Relaxed structures from a DFT study of interstitial O in amorphous In-Ga oxide (In:Ga = 2:1)

They can include metastable forms and reference structures, such as a clean host or a free molecule. Learned potentials proposed many of the starting structures, and made any amorphous part.

A periodic cell (Ga24In48O109), relaxed in r2SCAN:
181
Lattice="13.2072 0 0 0 13.2072 0 0 0 13.2072" pbc="T T T"
O 12.888 0.843 0.07
Ga 12.599 7.679 0.116
O 4.79 7.67 0.246
Ga 1.492 0.397 0.27
In 5.457 5.664 0.426
O 0.7 8.985 0.38
O 9.762 11.425 0.415
O 12.911 3.829 0.457
In 1.651 5.103 0.54
O 3.784 4.244 0.685
Ga 11.365 4.78 0.869
O 6.473 9.874 0.907
In 11.253 12.86 0.996
O 9.961 1.257 1.117
In 7.801 11.471 1.113
Ga 3.494 11.253 1.35
In 7.144 2.786 1.438
O 1.758 12.039 1.444
O 11.981 6.452 1.489
O 2.264 6.878 1.534
O 5.281 1.79 1.712
O 6.879 4.814 1.663
In 0.148 10.571 1.691
O 8.752 7.44 1.789
O 3.438 9.48 1.83
O 1.758 1.447 1.928
In 5.43 8.743 2.194
In 3.411 2.948 2.295
In 13.129 2.725 2.387
O 1.482 4.14 2.446
O 11.144 3.89 2.519
O 11.948 11.701 2.603
O 7.202 12.874 2.589
O 8.719 10.565 2.835
Ga 9.152 8.858 2.902
O 5.663 6.866 2.984
O 3.956 12.176 2.984
Ga 2.351 0.096 3.131
O 11.978 1.192 3.063
In 10.042 1.981 3.127
In 7.732 6.119 3.11
O 8.104 2.66 3.237
Ga 11.44 6.79 3.178
In 2.341 8.237 3.224
O 0.531 9.188 3.164
In 5.556 0.589 3.445
O 10.896 8.531 3.477
O 3.537 1.395 3.9
O 5.957 9.834 3.909
O 3.712 4.165 4.006
In 1.441 5.222 4.236
O 9.985 6.046 4.193
In 8.158 11.978 4.223
O 12.732 6.18 4.337
O 8.136 7.998 4.334
O 1.119 12.805 4.379
In 12.118 12.775 4.423
O 9.792 0.045 4.483
In 4.838 5.877 4.636
O 2.875 6.742 4.595
O 13.179 3.465 4.707
O 3.178 9.569 4.697
In 12.524 9.232 4.8
O 6.995 5.183 4.897
In 4.596 11.115 4.851
O 5.948 2.055 5.001
In 11.308 4.498 4.98
O 6.325 12.602 5.184
O 9.956 2.898 5.259
In 7.777 3.166 5.28
Ga 6.706 8.96 5.333
Ga 9.692 7.626 5.421
In 3.989 2.774 5.584
O 12.062 11.038 5.603
O 9.395 9.711 5.744
O 8.061 10.323 5.811
O 0.856 8.269 5.944
In 1.852 0.123 6.21
O 6.082 7.437 6.185
O 11.322 8.118 6.171
O 3.765 12.581 6.156
O 12.05 0.62 6.302
Ga 2.492 8.993 6.259
In 9.957 0.861 6.44
O 2.119 2.18 6.387
Ga 0.682 3.293 6.403
O 1.298 5.082 6.437
Ga 6.202 0.793 6.519
O 4.44 4.786 6.501
Ga 7.25 5.951 6.716
O 5.556 10.162 6.69
O 7.947 1.474 6.837
O 8.908 6.724 6.84
O 11.629 5.273 7.021
In 12.926 6.954 7.069
O 7.537 4.087 7.244
In 10.78 10.483 7.169
O 2.212 10.483 7.332
O 4.946 2.026 7.4
In 2.873 5.947 7.46
O 3.547 7.963 7.479
O 9.479 12.121 7.613
O 12.88 2.945 7.877
In 7.493 11.269 7.85
In 4.135 11.454 7.895
O 6.014 12.76 8.011
O 1.015 12.967 8.053
In 5.449 4.117 8.279
In 5.577 8.376 8.256
O 12.531 10.102 8.278
In 12.482 0.966 8.366
Ga 0.784 11.172 8.375
O 10.306 1.572 8.453
O 6.453 6.13 8.455
Ga 11.858 4.296 8.597
In 9.969 6.797 8.588
O 1.346 7.051 8.593
O 10.118 9.016 8.598
In 8.533 2.798 8.704
O 7.351 9.368 8.653
O 11.953 7.197 9.048
O 3.816 5.243 9.143
In 5.031 1.107 9.337
O 10.122 4.526 9.266
In 2.49 8.766 9.336
O 4.268 9.906 9.314
O 6.45 2.738 9.517
O 3.465 12.704 9.542
Ga 11.769 9.096 9.675
O 11.952 12.67 9.713
In 9.85 13.079 9.835
O 1.551 10.515 9.893
O 8.261 11.717 10.027
O 12.816 4.724 10.106
O 3.589 2.409 10.218
In 8.767 9.466 10.183
O 8.99 7.125 10.4
O 5.454 7.609 10.411
O 0.202 1.613 10.475
In 7.1 6.184 10.496
In 0.412 6.629 10.463
In 2.21 0.878 10.573
O 8.563 1.574 10.585
Ga 4.069 6.33 10.602
O 8.044 4.342 10.808
O 10.701 10.22 10.794
O 2.605 7.371 11.049
O 13.026 8.638 10.99
O 5.565 13.189 10.977
In 4.111 11.259 11.114
Ga 9.867 4.449 11.193
Ga 7.168 2.721 11.335
O 6.064 10.522 11.282
Ga 7.022 12.106 11.33
Ga 12.532 0.145 11.444
In 13.13 3.335 11.634
O 4.86 5.06 11.638
O 1.117 12.585 11.713
O 10.662 0.219 11.836
O 10.898 3.04 11.766
In 0.762 10.409 11.805
Ga 3.78 3.393 11.899
O 1.963 4.006 11.954
O 8.431 9.207 12.208
O 5.568 2.615 12.303
In 6.307 8.752 12.318
O 2.818 10.066 12.256
Ga 9.737 1.709 12.499
O 0.314 6.317 12.518
O 2.95 1.241 12.62
O 7.139 6.703 12.557
Ga 10.681 10.243 12.616
O 10.238 5.474 12.728
O 8.209 2.701 12.923
In 9.165 7.327 12.901
O 7.235 12.931 12.943
In 5.164 0.678 13.011
O 12.355 11.146 13.007
In 2.747 8.215 13.187
O 10.96 8.487 13.186
O 4.355 12.015 13.199

A periodic cell (Ga24In48O109), relaxed in HSE06:
181
Lattice="13.2072 0 0 0 13.2072 0 0 0 13.2072" pbc="T T T"
O 4.359 12.002 0.006
O 12.873 0.807 0.102
Ga 12.608 7.676 0.11
O 4.8 7.675 0.242
Ga 1.475 0.375 0.291
O 12.933 3.833 0.439
In 5.453 5.67 0.401
O 0.702 8.986 0.378
O 9.751 11.395 0.413
In 1.668 5.108 0.545
O 3.799 4.242 0.697
Ga 11.385 4.786 0.845
O 6.523 9.827 0.921
In 11.239 12.811 0.98
In 7.796 11.457 1.123
O 10.009 1.241 1.181
In 7.136 2.808 1.438
Ga 3.495 11.268 1.376
O 11.988 6.452 1.479
O 2.269 6.897 1.495
O 1.755 12.026 1.454
O 5.297 1.782 1.705
O 6.864 4.831 1.65
In 0.148 10.563 1.692
O 8.753 7.433 1.799
O 3.454 9.485 1.826
O 1.757 1.443 1.939
In 5.431 8.749 2.199
In 3.412 2.941 2.288
In 13.125 2.731 2.373
O 11.161 3.888 2.481
O 1.481 4.141 2.451
O 11.984 11.736 2.596
O 7.174 12.837 2.596
O 8.717 10.559 2.848
Ga 9.16 8.854 2.912
O 5.663 6.89 3.016
O 3.943 12.174 3.007
In 7.708 6.134 3.107
Ga 2.347 0.106 3.152
O 11.999 1.246 3.156
In 10.061 1.997 3.161
O 8.117 2.676 3.217
Ga 11.434 6.777 3.166
In 2.34 8.239 3.203
O 0.543 9.201 3.173
In 5.554 0.586 3.442
O 10.905 8.521 3.461
O 3.551 1.395 3.891
O 5.945 9.822 3.923
O 3.744 4.132 3.992
In 1.405 5.223 4.239
O 9.998 6.038 4.196
In 8.151 11.979 4.221
O 12.726 6.183 4.323
O 8.149 7.99 4.338
O 1.128 12.824 4.41
In 12.129 12.779 4.429
O 9.766 0.051 4.481
O 2.862 6.716 4.527
In 4.814 5.842 4.603
O 13.18 3.502 4.742
O 3.184 9.548 4.697
In 12.521 9.215 4.796
O 6.984 5.199 4.891
In 4.592 11.103 4.868
O 5.952 2.051 4.992
In 11.311 4.508 5.006
O 9.946 2.923 5.249
O 6.318 12.604 5.179
In 7.772 3.172 5.254
Ga 6.724 8.961 5.332
Ga 9.699 7.603 5.424
In 3.997 2.771 5.576
O 12.025 11.017 5.565
O 9.369 9.696 5.765
O 8.073 10.312 5.807
O 0.852 8.273 5.955
In 1.873 0.139 6.227
O 6.136 7.476 6.246
O 11.327 8.101 6.156
O 3.758 12.563 6.168
O 12.006 0.585 6.311
Ga 2.493 8.99 6.26
In 9.933 0.839 6.434
O 2.125 2.19 6.373
Ga 0.696 3.314 6.428
O 1.325 5.093 6.444
Ga 6.197 0.793 6.513
O 4.434 4.8 6.486
Ga 7.26 5.952 6.719
O 5.543 10.183 6.702
O 7.939 1.474 6.817
O 8.935 6.689 6.843
O 11.67 5.268 7.029
In 12.928 6.966 7.08
O 7.539 4.074 7.211
In 10.763 10.501 7.151
O 2.224 10.477 7.333
O 4.94 2.023 7.391
In 2.878 5.953 7.474
O 3.549 7.96 7.479
O 9.452 12.116 7.587
O 12.884 2.933 7.888
In 7.492 11.287 7.852
In 4.14 11.459 7.907
O 6.012 12.769 8.011
O 0.985 12.956 8.03
In 5.584 8.405 8.25
In 12.455 0.956 8.342
In 5.449 4.127 8.252
O 12.5 10.155 8.275
O 10.288 1.581 8.421
Ga 0.796 11.16 8.355
O 6.469 6.085 8.458
Ga 11.862 4.293 8.605
In 9.979 6.811 8.589
O 1.351 7.066 8.601
O 10.121 9.027 8.586
In 8.496 2.773 8.652
O 7.34 9.409 8.67
O 11.955 7.216 9.036
O 3.82 5.233 9.135
In 5.024 1.117 9.343
O 10.135 4.537 9.28
In 2.504 8.768 9.344
O 4.265 9.912 9.317
O 6.416 2.769 9.506
O 3.458 12.697 9.558
Ga 11.768 9.117 9.66
O 11.899 12.744 9.738
O 1.52 10.487 9.879
In 9.817 13.147 9.864
O 8.273 11.737 10.038
O 12.84 4.74 10.095
O 3.575 2.381 10.241
In 8.777 9.471 10.169
O 8.979 7.133 10.367
O 5.47 7.596 10.38
O 0.22 1.631 10.516
O 8.518 1.6 10.48
In 7.117 6.184 10.481
In 0.406 6.653 10.456
In 2.208 0.858 10.61
Ga 4.084 6.332 10.581
O 10.697 10.207 10.794
O 8.037 4.35 10.855
O 2.628 7.378 11.037
O 13.011 8.644 10.985
O 5.564 13.181 10.969
In 4.117 11.254 11.124
Ga 9.862 4.444 11.188
Ga 7.177 2.712 11.316
O 6.055 10.51 11.302
Ga 7.015 12.091 11.328
Ga 12.516 0.185 11.455
In 13.172 3.374 11.619
O 4.847 5.067 11.641
O 1.073 12.574 11.709
O 10.906 3.064 11.805
In 0.749 10.408 11.798
O 10.638 0.261 11.867
Ga 3.8 3.402 11.885
O 1.989 4.007 11.975
O 8.441 9.18 12.182
O 2.803 10.062 12.223
O 5.57 2.598 12.287
In 6.327 8.745 12.322
O 0.321 6.318 12.503
O 7.139 6.707 12.54
O 2.935 1.186 12.638
Ga 9.805 1.752 12.608
Ga 10.672 10.212 12.613
O 10.232 5.476 12.722
O 8.197 2.616 12.924
In 9.16 7.316 12.914
O 7.208 12.889 12.949
In 5.169 0.665 13.006
O 12.341 11.109 13.021
In 2.761 8.23 13.169
O 10.959 8.461 13.175

A periodic cell (Ga24In48O109, charge -1, net moment 1 μB), relaxed in r2SCAN:
181
Lattice="13.2072 0 0 0 13.2072 0 0 0 13.2072" pbc="T T T"
O 4.342 12.01 0.016
O 12.868 0.825 0.09
Ga 12.585 7.662 0.088
O 4.785 7.686 0.239
Ga 1.472 0.364 0.289
In 5.458 5.689 0.437
O 0.677 8.966 0.389
O 9.739 11.417 0.391
O 12.902 3.814 0.456
In 1.645 5.104 0.542
O 3.796 4.248 0.687
Ga 11.353 4.761 0.868
O 6.471 9.881 0.907
In 11.229 12.839 0.992
O 9.94 1.242 1.112
In 7.796 11.476 1.145
In 7.139 2.798 1.428
Ga 3.478 11.252 1.38
O 11.991 6.426 1.454
O 2.261 6.874 1.545
O 1.734 12.012 1.455
O 5.287 1.786 1.716
O 6.895 4.827 1.654
In 0.111 10.543 1.707
O 8.79 7.46 1.78
O 3.44 9.473 1.834
O 1.75 1.425 1.935
In 5.438 8.767 2.215
In 3.404 2.929 2.278
In 13.12 2.698 2.383
O 1.485 4.107 2.423
O 11.137 3.863 2.514
O 11.913 11.688 2.604
O 7.221 12.85 2.647
O 8.715 10.546 2.832
O 5.674 6.862 2.943
Ga 9.256 8.869 2.916
O 3.947 12.174 3.003
Ga 2.357 0.09 3.147
O 11.957 1.176 3.065
In 10.018 1.946 3.131
In 7.762 6.147 3.089
O 8.094 2.667 3.23
Ga 11.504 6.797 3.156
In 2.349 8.246 3.247
O 0.575 9.239 3.213
O 11.042 8.562 3.329
In 5.566 0.594 3.458
O 3.54 1.407 3.894
O 5.945 9.829 3.942
O 3.693 4.166 3.991
In 1.496 5.194 4.212
O 10.033 6.068 4.162
O 12.791 6.116 4.268
O 8.187 7.984 4.303
In 8.143 11.905 4.293
O 1.094 12.827 4.366
In 12.1 12.756 4.425
O 9.777 0.024 4.499
In 4.858 5.867 4.594
O 2.913 6.735 4.582
O 13.197 3.438 4.7
O 3.183 9.589 4.705
In 12.536 9.227 4.841
In 11.326 4.487 4.934
O 7.001 5.225 4.888
In 4.609 11.123 4.926
O 5.943 2.108 5.002
O 9.952 2.902 5.242
O 6.247 12.666 5.189
In 7.779 3.193 5.273
Ga 6.871 9.002 5.299
Ga 9.746 7.611 5.444
O 9.755 9.564 5.528
In 3.978 2.781 5.581
O 12.162 11.058 5.658
O 0.907 8.229 5.932
O 7.863 10.491 5.875
O 11.454 7.914 6.104
In 1.792 0.144 6.204
O 6.167 7.542 6.211
O 3.693 12.601 6.185
O 12.054 0.644 6.295
Ga 2.512 9.005 6.267
In 9.954 0.871 6.437
O 2.115 2.194 6.386
Ga 0.671 3.3 6.407
O 1.322 5.084 6.428
Ga 6.185 0.833 6.529
O 4.461 4.813 6.475
Ga 7.253 5.996 6.715
O 7.944 1.494 6.836
O 8.948 6.684 6.831
O 5.367 10.234 6.814
O 11.674 5.186 6.999
In 12.999 6.863 7.052
In 10.712 10.497 7.122
O 7.543 4.107 7.232
O 4.931 2.071 7.41
In 2.905 5.954 7.449
O 2.169 10.447 7.378
O 3.55 7.964 7.493
O 9.486 12.152 7.641
In 7.436 11.296 7.813
O 12.936 2.927 7.917
In 4.048 11.492 7.944
O 5.997 12.824 8.029
O 0.999 12.954 8.056
In 5.547 8.454 8.235
O 12.465 10.101 8.248
In 5.468 4.132 8.26
In 12.477 0.957 8.366
O 10.313 1.596 8.448
O 6.452 6.129 8.446
Ga 0.715 11.163 8.36
Ga 11.852 4.254 8.597
In 9.984 6.777 8.589
O 1.365 7.024 8.6
O 10.098 8.989 8.559
In 8.526 2.804 8.692
O 7.322 9.407 8.665
O 11.966 7.177 9.023
O 3.826 5.237 9.14
In 5.025 1.122 9.35
O 10.118 4.516 9.263
In 2.451 8.784 9.339
O 4.206 9.925 9.386
O 6.45 2.749 9.517
Ga 11.754 9.078 9.643
O 3.446 12.725 9.594
O 11.948 12.671 9.717
In 9.842 13.074 9.815
O 1.463 10.514 9.893
O 8.25 11.73 10.038
O 12.798 4.714 10.109
O 3.587 2.415 10.248
In 8.758 9.477 10.154
O 8.997 7.119 10.395
O 5.459 7.623 10.397
O 0.195 1.61 10.498
In 7.098 6.202 10.481
In 0.407 6.617 10.453
In 2.202 0.892 10.616
O 8.563 1.583 10.581
Ga 4.073 6.351 10.586
O 8.035 4.355 10.809
O 10.692 10.211 10.765
O 5.568 0 10.994
O 2.601 7.374 11.049
O 12.997 8.616 10.984
Ga 9.857 4.443 11.193
In 4.099 11.257 11.151
Ga 7.165 2.729 11.331
O 6.058 10.539 11.301
Ga 7.022 12.117 11.348
Ga 12.52 0.142 11.453
In 13.125 3.339 11.639
O 4.854 5.085 11.643
O 1.098 12.58 11.732
O 10.65 0.213 11.828
O 10.89 3.034 11.765
In 0.728 10.397 11.814
Ga 3.795 3.427 11.902
O 1.964 3.999 11.965
O 8.435 9.206 12.184
O 5.571 2.627 12.315
In 6.308 8.762 12.318
O 2.781 10.067 12.265
Ga 9.728 1.702 12.493
O 0.318 6.302 12.503
O 7.134 6.713 12.551
Ga 10.647 10.227 12.591
O 2.937 1.217 12.653
O 10.228 5.461 12.727
O 8.211 2.709 12.917
In 9.16 7.324 12.895
In 5.15 0.68 13.017
O 12.325 11.125 13.011
O 7.219 12.936 12.971
In 2.739 8.216 13.197
O 10.952 8.473 13.15

A periodic cell (Ga24In48O109, charge -1, net moment 1 μB), relaxed in HSE06:
181
Lattice="13.2072 0 0 0 13.2072 0 0 0 13.2072" pbc="T T T"
O 4.346 11.997 0.032
O 12.854 0.794 0.126
Ga 12.594 7.66 0.076
O 4.793 7.69 0.231
Ga 1.455 0.336 0.305
O 12.921 3.818 0.431
In 5.453 5.696 0.411
O 0.679 8.966 0.386
O 9.729 11.39 0.396
In 1.662 5.112 0.542
O 3.812 4.244 0.698
Ga 11.373 4.768 0.843
O 6.518 9.832 0.928
In 11.219 12.792 0.98
O 9.991 1.227 1.173
In 7.791 11.46 1.158
In 7.129 2.814 1.423
O 11.999 6.428 1.443
Ga 3.476 11.262 1.403
O 2.267 6.89 1.506
O 1.728 11.993 1.46
O 6.877 4.837 1.636
O 5.298 1.777 1.71
In 0.112 10.532 1.708
O 8.791 7.444 1.782
O 3.454 9.475 1.834
O 1.749 1.414 1.944
In 5.436 8.774 2.228
In 13.116 2.694 2.348
In 3.398 2.917 2.266
O 1.479 4.101 2.415
O 11.158 3.859 2.474
O 11.952 11.719 2.598
O 7.189 12.813 2.654
O 8.716 10.533 2.847
Ga 9.26 8.855 2.915
O 5.667 6.877 2.962
O 3.931 12.171 3.023
In 7.731 6.157 3.077
Ga 11.505 6.782 3.145
Ga 2.353 0.095 3.169
O 11.98 1.228 3.151
In 10.038 1.964 3.16
O 8.106 2.682 3.206
In 2.348 8.247 3.231
O 0.579 9.239 3.217
O 11.039 8.545 3.333
In 5.557 0.589 3.454
O 3.547 1.406 3.888
O 3.69 4.134 3.979
O 5.934 9.805 3.967
In 1.47 5.178 4.211
O 10.052 6.047 4.16
O 12.794 6.112 4.249
O 8.205 7.963 4.299
In 8.135 11.911 4.287
O 1.102 12.841 4.398
In 12.11 12.761 4.428
O 9.754 0.032 4.492
In 4.828 5.82 4.548
O 2.899 6.707 4.514
O 0.006 3.47 4.737
O 3.189 9.573 4.708
In 12.537 9.211 4.839
O 6.982 5.244 4.881
In 4.612 11.109 4.949
O 5.942 2.111 4.989
In 11.342 4.488 4.951
O 9.946 2.923 5.225
In 7.773 3.198 5.244
O 6.227 12.672 5.184
Ga 6.92 9.002 5.293
Ga 9.761 7.559 5.44
In 3.981 2.777 5.574
O 9.738 9.511 5.578
O 12.107 11.035 5.618
O 0.907 8.235 5.945
O 7.871 10.509 5.862
O 11.465 7.897 6.086
In 1.811 0.164 6.221
O 3.681 12.586 6.199
O 12.011 0.612 6.298
O 6.249 7.599 6.292
Ga 2.514 9.006 6.27
In 9.929 0.852 6.426
O 2.12 2.206 6.383
Ga 0.687 3.328 6.439
O 1.347 5.102 6.441
Ga 6.175 0.838 6.521
O 4.454 4.827 6.454
Ga 7.264 5.998 6.721
O 7.934 1.492 6.806
O 8.982 6.634 6.835
O 5.352 10.273 6.844
O 11.722 5.174 6.999
In 13.006 6.872 7.06
In 10.693 10.518 7.121
O 7.548 4.088 7.191
O 4.924 2.072 7.4
O 2.176 10.442 7.384
In 2.916 5.968 7.459
O 3.559 7.969 7.491
O 9.461 12.153 7.632
In 7.426 11.316 7.79
O 12.935 2.913 7.93
In 4.04 11.507 7.964
O 5.997 12.844 8.03
O 0.965 12.945 8.033
In 5.465 4.136 8.232
In 5.554 8.506 8.232
In 12.446 0.948 8.337
O 12.434 10.153 8.253
Ga 0.724 11.153 8.347
O 10.297 1.612 8.407
O 6.476 6.063 8.452
In 8.494 2.786 8.638
Ga 11.853 4.253 8.601
In 9.988 6.799 8.597
O 1.372 7.046 8.607
O 10.098 9.001 8.56
O 7.314 9.464 8.688
O 11.969 7.196 9.007
O 3.829 5.231 9.128
O 10.129 4.528 9.275
In 2.464 8.79 9.349
In 5.025 1.134 9.358
O 4.197 9.939 9.397
O 6.418 2.78 9.506
Ga 11.753 9.096 9.635
O 3.437 12.723 9.615
O 11.895 12.75 9.739
In 9.806 13.142 9.836
O 1.431 10.487 9.884
O 12.823 4.732 10.091
In 8.766 9.504 10.147
O 8.266 11.751 10.065
O 3.58 2.391 10.271
In 0.402 6.642 10.443
O 8.987 7.126 10.373
O 5.475 7.612 10.356
O 0.216 1.632 10.541
O 8.525 1.613 10.471
In 7.113 6.202 10.467
Ga 4.088 6.356 10.562
In 2.201 0.879 10.653
O 10.694 10.203 10.772
O 8.028 4.363 10.859
O 2.624 7.383 11.037
O 12.981 8.618 10.984
O 5.566 13.199 10.99
Ga 9.852 4.438 11.186
In 4.104 11.252 11.167
Ga 7.177 2.719 11.311
O 6.047 10.526 11.329
Ga 7.014 12.103 11.352
Ga 12.503 0.187 11.462
In 13.168 3.382 11.619
O 4.843 5.096 11.642
O 1.052 12.573 11.729
O 10.898 3.056 11.798
In 0.713 10.398 11.81
O 10.628 0.254 11.858
Ga 3.817 3.439 11.889
O 1.992 4.003 11.983
O 8.446 9.186 12.164
O 2.763 10.066 12.242
O 5.576 2.611 12.299
In 6.329 8.756 12.328
O 0.325 6.301 12.485
O 7.133 6.719 12.534
Ga 9.798 1.742 12.599
Ga 10.638 10.2 12.593
O 2.923 1.163 12.671
O 10.223 5.463 12.72
O 8.2 2.619 12.917
In 9.157 7.314 12.897
In 5.153 0.666 13.013
O 12.313 11.089 13.028
O 7.19 12.894 12.984
O 10.949 8.45 13.143
In 2.753 8.23 13.18

A periodic cell (Ga24In48O109, charge -1, net moment 1 μB), relaxed in r2SCAN:
181
Lattice="13.2072 0 0 0 13.2072 0 0 0 13.2072" pbc="T T T"
O 4.317 11.937 0.106
O 4.681 7.625 0.227
Ga 1.49 0.277 0.348
O 12.924 0.939 0.294
O 12.83 3.875 0.321
O 9.655 11.42 0.317
In 5.398 5.665 0.404
In 1.591 4.994 0.496
O 0.663 8.897 0.549
O 3.764 4.179 0.657
Ga 11.257 4.773 0.781
In 11.209 12.783 0.843
O 9.907 1.15 1.041
O 6.424 9.813 0.98
O 11.918 6.433 1.249
In 7.778 11.384 1.181
In 7.041 2.813 1.367
O 1.7 11.899 1.419
O 2.469 6.713 1.527
Ga 3.442 11.188 1.478
O 6.736 4.806 1.716
O 5.241 1.723 1.762
O 8.824 7.329 1.812
In 0.026 10.519 1.779
O 3.439 9.389 1.924
O 1.834 1.283 1.992
In 13.024 2.462 1.991
In 3.353 2.849 2.276
O 11.017 3.753 2.295
O 1.397 3.929 2.318
In 5.453 8.832 2.421
O 11.899 11.834 2.553
O 7.182 12.677 2.719
Ga 9.472 8.731 2.837
O 8.816 10.392 2.817
Ga 12.134 7.015 2.925
In 9.794 1.62 3.094
In 7.731 6.048 3.141
O 0.744 6.823 3.139
O 5.743 6.939 3.055
O 11.337 8.686 3.059
O 3.942 12.091 3.095
O 11.866 1.346 3.25
O 7.919 2.478 3.193
Ga 2.406 0.028 3.274
In 2.274 8.299 3.415
In 5.67 0.63 3.541
O 0.78 9.73 3.488
O 3.586 1.362 3.983
O 3.586 4.158 3.954
In 1.559 5.137 4.124
O 6.236 9.853 4.12
In 8.123 11.692 4.316
In 11.091 4.166 4.395
O 9.227 5.236 4.424
O 8.649 7.93 4.395
O 1.058 12.831 4.436
In 12.056 12.801 4.412
O 11.597 6.234 4.48
O 9.677 13.11 4.481
O 13.132 3.702 4.637
In 4.787 5.853 4.605
O 2.946 6.752 4.728
In 12.474 9.342 4.827
O 3.347 9.534 4.825
O 6.731 5.224 4.988
In 4.729 11.101 5.032
O 5.956 2.127 5.086
O 9.876 2.633 5.179
In 7.82 3.307 5.216
Ga 9.978 6.854 5.35
Ga 7.272 8.87 5.346
O 6.327 12.641 5.292
O 11.589 11.035 5.477
In 3.944 2.788 5.605
O 0.81 8.306 5.907
O 8.3 10.309 5.995
O 11.134 8.247 6.118
In 1.793 0.238 6.236
O 3.655 12.586 6.215
O 11.984 0.592 6.294
O 1.99 2.308 6.329
Ga 0.554 3.458 6.344
O 6.311 7.632 6.292
Ga 2.461 9.04 6.313
In 9.87 0.749 6.441
O 1.183 5.231 6.385
O 4.328 4.758 6.502
Ga 6.19 0.875 6.599
Ga 7.22 5.958 6.756
O 7.933 1.461 6.944
O 8.913 6.659 6.868
O 5.43 10.364 6.948
In 10.405 10.257 7.006
In 12.842 7.095 7.12
O 7.524 4.069 7.229
O 11.479 5.53 7.208
In 2.818 6.002 7.398
O 4.848 2.058 7.455
O 3.533 8.006 7.518
O 2.078 10.438 7.464
O 9.411 12.086 7.691
O 12.758 3.016 7.802
In 7.352 11.289 7.79
In 3.976 11.542 8.001
O 0.956 12.984 8.049
O 5.955 12.861 8.093
In 5.527 8.488 8.221
O 12.324 10.114 8.162
In 12.422 1.014 8.303
In 5.376 4.098 8.274
Ga 0.547 11.214 8.389
O 10.27 1.508 8.482
O 6.358 6.059 8.454
Ga 11.786 4.359 8.581
In 9.972 6.771 8.609
O 1.297 7.149 8.559
O 9.984 8.976 8.612
In 8.497 2.758 8.674
O 7.263 9.436 8.723
O 3.712 5.258 9.114
O 11.932 7.337 9.15
O 10.052 4.444 9.277
In 2.414 8.871 9.334
In 5.019 1.097 9.407
O 4.157 9.988 9.441
O 6.44 2.71 9.534
O 11.972 12.642 9.632
Ga 11.695 9.17 9.67
O 3.376 12.73 9.671
In 9.839 12.965 9.772
O 1.226 10.474 9.915
O 12.785 4.787 10.068
O 8.215 11.715 10.117
In 8.672 9.475 10.202
O 3.606 2.416 10.282
O 0.177 1.625 10.432
In 0.423 6.678 10.426
O 8.937 7.107 10.402
O 5.429 7.629 10.387
In 7.048 6.193 10.468
Ga 4.031 6.367 10.539
In 2.187 0.932 10.664
O 8.554 1.518 10.69
O 7.962 4.345 10.813
O 10.632 10.278 10.764
O 2.579 7.425 10.998
O 5.519 13.155 11.06
Ga 9.782 4.392 11.169
O 12.871 8.616 11.19
In 4.105 11.262 11.221
Ga 12.515 0.149 11.312
Ga 7.148 2.713 11.353
O 6.047 10.513 11.389
Ga 7.011 12.106 11.426
In 13.07 3.367 11.538
O 4.804 5.08 11.604
O 10.858 3.005 11.729
O 10.736 0.194 11.817
O 0.983 12.616 11.776
Ga 3.797 3.427 11.914
O 1.93 3.89 11.935
In 0.689 10.42 11.893
O 8.387 9.177 12.233
O 2.719 10.052 12.254
Ga 9.673 1.673 12.425
O 5.577 2.598 12.376
In 6.242 8.721 12.377
O 0.485 6.374 12.482
O 10.169 5.459 12.635
O 7.068 6.689 12.565
Ga 10.558 10.182 12.588
O 2.93 1.126 12.674
O 8.227 2.774 12.936
In 9.104 7.28 12.904
In 5.109 0.623 13.084
Ga 12.556 7.72 13.081
O 12.263 11.053 13.061
O 7.166 12.908 13.062
In 2.675 8.204 13.182
O 10.869 8.464 13.164
